Relaxed structures: Pm-3m PdCu3(100) on Fm-3m Cu(100)

1 cell of PdCu3(100) on 2 of Cu(100), with [001] along [001]; the film is strained by −2.6% and −2.6% in the plane and +3.2% along its normal. The learned potential PET-MAD placed the film on the substrate, for up to three pairs of terminations. DFT then relaxed up to 6 Å on each side of the interface, with the rest of the substrate held and the rest of the film rigid, and the same atoms of each slab alone.

The interface (26 Cu and 4 Pd atoms), relaxed in r2SCAN+rVV10:
30
Lattice="2.5239 2.5239 0 -2.5239 2.5239 0 0 0 40.32" pbc="T T F"
Cu 0 2.523 7.458
Cu 0 5.047 7.458
Cu -1.263 3.784 9.176
Cu 1.261 3.784 9.176
Cu 0.001 0.001 10.954
Cu 0.001 2.525 10.954
Cu -1.262 1.262 12.708
Cu 1.262 1.262 12.708
Cu 0 0 14.471
Cu 0 2.524 14.466
Cu -1.262 1.263 16.231
Cu 1.262 1.263 16.231
Cu 0 0.001 17.992
Cu 0 2.525 17.989
Cu -1.262 1.263 19.755
Cu 1.262 1.264 19.755
Cu 0 0.002 21.634
Pd 0 2.526 21.636
Cu -1.262 1.264 23.524
Cu 1.261 1.264 23.524
Cu 0 0.002 25.409
Pd -0.001 2.526 25.409
Cu -1.262 1.264 27.3
Cu 1.262 1.264 27.3
Cu 0 0.001 29.156
Pd 0.001 2.525 29.164
Cu 1.261 1.262 31.042
Cu 1.261 3.785 31.041
Cu 0 5.047 32.779
Pd 0 2.523 32.951

The strained slab of Pm-3m PdCu3(100) alone (12 Cu and 4 Pd atoms), relaxed in r2SCAN+rVV10:
16
Lattice="2.5239 2.5239 0 -2.5239 2.5239 0 0 0 26.88" pbc="T T F"
Cu -1.263 1.265 6.84
Cu 1.261 1.265 6.84
Cu -0.001 0.003 8.682
Pd -0.001 2.527 8.679
Cu -1.263 1.266 10.574
Cu 1.261 1.265 10.574
Cu -0.001 0.004 12.46
Pd -0.001 2.528 12.46
Cu -1.263 1.266 14.351
Cu 1.261 1.266 14.351
Cu -0.001 0.003 16.207
Pd 0.001 2.527 16.215
Cu -1.264 1.263 18.092
Cu 1.261 1.264 18.093
Cu 0 0.001 19.829
Pd 0 2.526 20.002

The interface (26 Cu and 4 Pd atoms), relaxed in r2SCAN+rVV10:
30
Lattice="2.5239 2.5239 0 -2.5239 2.5239 0 0 0 40.32" pbc="T T F"
Cu 0 2.523 7.438
Cu 0 5.047 7.438
Cu -1.263 3.784 9.156
Cu 1.261 3.784 9.156
Cu 0.001 0.001 10.934
Cu 0.001 2.525 10.934
Cu -1.262 1.262 12.688
Cu 1.262 1.262 12.688
Cu 0 0 14.443
Cu 0 2.524 14.443
Cu -1.262 1.262 16.208
Cu 1.262 1.262 16.208
Cu 0.001 0.001 17.97
Cu 0.001 2.525 17.97
Cu -1.261 1.263 19.859
Pd 1.263 1.263 19.852
Cu 0.001 0.001 21.748
Cu 0 2.525 21.748
Cu -1.261 1.262 23.637
Pd 1.263 1.262 23.632
Cu 0 0 25.526
Cu 0.001 2.524 25.526
Cu -1.261 1.262 27.417
Pd 1.262 1.262 27.417
Cu -0.003 2.523 29.278
Cu 2.519 2.527 29.279
Pd 1.261 1.26 31.164
Cu 1.261 3.786 31.151
Cu -0.001 2.522 32.997
Cu 2.524 2.523 32.998

The strained slab of Pm-3m PdCu3(100) alone (12 Cu and 4 Pd atoms), relaxed in r2SCAN+rVV10:
16
Lattice="2.5239 2.5239 0 -2.5239 2.5239 0 0 0 26.88" pbc="T T F"
Pd -1.262 3.784 6.849
Cu 1.262 3.784 7.001
Cu 0 2.523 8.752
Cu 0 5.046 8.752
Cu 1.262 3.785 10.647
Pd 1.262 1.261 10.653
Cu -0.001 2.523 12.531
Cu 2.523 2.523 12.531
Pd 1.261 1.261 14.421
Cu 1.261 3.785 14.421
Cu -0.004 2.522 16.282
Cu 2.518 2.526 16.283
Pd 1.259 1.259 18.169
Cu 1.26 3.785 18.156
Cu -0.002 2.521 20.002
Cu 2.523 2.522 20.002
